Relaxed structures from a DFT study of atomic C adsorbed on Ru(0001)

They can include metastable forms and reference structures, such as a clean host or a free molecule. Learned potentials proposed many of the starting structures, and made any amorphous part.

A slab (CRu64), relaxed in rev-vdW-DF2 with the first 32 atoms held:
65
Lattice="10.8425 0 0 -5.4212 9.3898 0 0 0 20" pbc="T T F"
Ru 0 1.565 6
Ru 2.711 1.565 6
Ru 5.421 1.565 6
Ru 8.132 1.565 6
Ru -1.355 3.912 6
Ru 1.355 3.912 6
Ru 4.066 3.912 6
Ru 6.777 3.912 6
Ru -2.711 6.26 6
Ru 0 6.26 6
Ru 2.711 6.26 6
Ru 5.421 6.26 6
Ru -4.066 8.607 6
Ru -1.355 8.607 6
Ru 1.355 8.607 6
Ru 4.066 8.607 6
Ru 1.355 0.783 8.138
Ru 4.066 0.783 8.138
Ru 6.777 0.783 8.138
Ru 9.487 0.783 8.138
Ru 0 3.13 8.138
Ru 2.711 3.13 8.138
Ru 5.421 3.13 8.138
Ru 8.132 3.13 8.138
Ru -1.355 5.477 8.138
Ru 1.355 5.477 8.138
Ru 4.066 5.477 8.138
Ru 6.777 5.477 8.138
Ru -2.711 7.825 8.138
Ru 0 7.825 8.138
Ru 2.711 7.825 8.138
Ru 5.421 7.825 8.138
Ru 4.072 8.604 10.247
Ru 0.001 1.561 10.276
Ru 2.724 1.564 10.271
Ru 5.418 1.567 10.273
Ru 8.141 1.56 10.277
Ru -1.351 3.91 10.27
Ru 1.361 3.909 10.265
Ru 4.073 3.901 10.271
Ru 6.783 3.907 10.266
Ru -2.706 6.257 10.269
Ru 0.005 6.257 10.27
Ru 2.715 6.26 10.276
Ru 5.422 6.259 10.28
Ru -4.065 8.607 10.28
Ru -1.347 8.604 10.266
Ru 1.364 8.602 10.277
Ru 1.406 0.813 12.33
Ru 4.066 0.771 12.332
Ru 6.731 0.809 12.329
Ru 0.006 3.131 12.335
Ru 2.71 3.13 12.329
Ru 5.431 3.136 12.331
Ru 8.13 3.129 12.337
Ru 4.065 5.419 12.33
Ru -1.355 5.477 12.332
Ru 1.357 5.471 12.335
Ru 6.774 5.472 12.334
Ru -2.707 7.83 12.334
Ru 0 7.827 12.337
Ru 9.49 0.879 12.403
Ru 2.628 7.774 12.403
Ru 5.507 7.775 12.399
C 4.067 8.606 13.372

A slab (CRu64), relaxed in rev-vdW-DF2 with the first 32 atoms held:
65
Lattice="10.8425 0 0 -5.4212 9.3898 0 0 0 20" pbc="T T F"
Ru 0 1.565 6
Ru 2.711 1.565 6
Ru 5.421 1.565 6
Ru 8.132 1.565 6
Ru -1.355 3.912 6
Ru 1.355 3.912 6
Ru 4.066 3.912 6
Ru 6.777 3.912 6
Ru -2.711 6.26 6
Ru 0 6.26 6
Ru 2.711 6.26 6
Ru 5.421 6.26 6
Ru -4.066 8.607 6
Ru -1.355 8.607 6
Ru 1.355 8.607 6
Ru 4.066 8.607 6
Ru 1.355 0.783 8.138
Ru 4.066 0.783 8.138
Ru 6.777 0.783 8.138
Ru 9.487 0.783 8.138
Ru 0 3.13 8.138
Ru 2.711 3.13 8.138
Ru 5.421 3.13 8.138
Ru 8.132 3.13 8.138
Ru -1.355 5.477 8.138
Ru 1.355 5.477 8.138
Ru 4.066 5.477 8.138
Ru 6.777 5.477 8.138
Ru -2.711 7.825 8.138
Ru 0 7.825 8.138
Ru 2.711 7.825 8.138
Ru 5.421 7.825 8.138
Ru 2.709 1.566 10.239
Ru 8.146 1.57 10.239
Ru 0.002 6.245 10.239
Ru 0.007 1.56 10.274
Ru 5.428 1.559 10.276
Ru -1.352 3.911 10.271
Ru 1.363 3.909 10.274
Ru 4.068 3.907 10.268
Ru 6.785 3.906 10.265
Ru -2.7 6.256 10.265
Ru 2.712 6.254 10.266
Ru 5.427 6.257 10.265
Ru -4.06 8.609 10.268
Ru -1.347 8.604 10.276
Ru 1.355 8.607 10.273
Ru 4.072 8.609 10.266
Ru 1.36 0.774 12.328
Ru 9.485 0.774 12.326
Ru 0 3.129 12.328
Ru 2.721 3.131 12.329
Ru 8.129 3.129 12.329
Ru 5.426 3.176 12.336
Ru -1.356 5.481 12.329
Ru 1.361 5.485 12.326
Ru 4.063 5.476 12.326
Ru 6.778 5.476 12.324
Ru -2.749 7.797 12.336
Ru 2.75 7.801 12.331
Ru 5.421 7.828 12.326
Ru 3.993 0.825 12.433
Ru 6.849 0.825 12.438
Ru 0 7.74 12.439
C 0.005 9.387 13.434
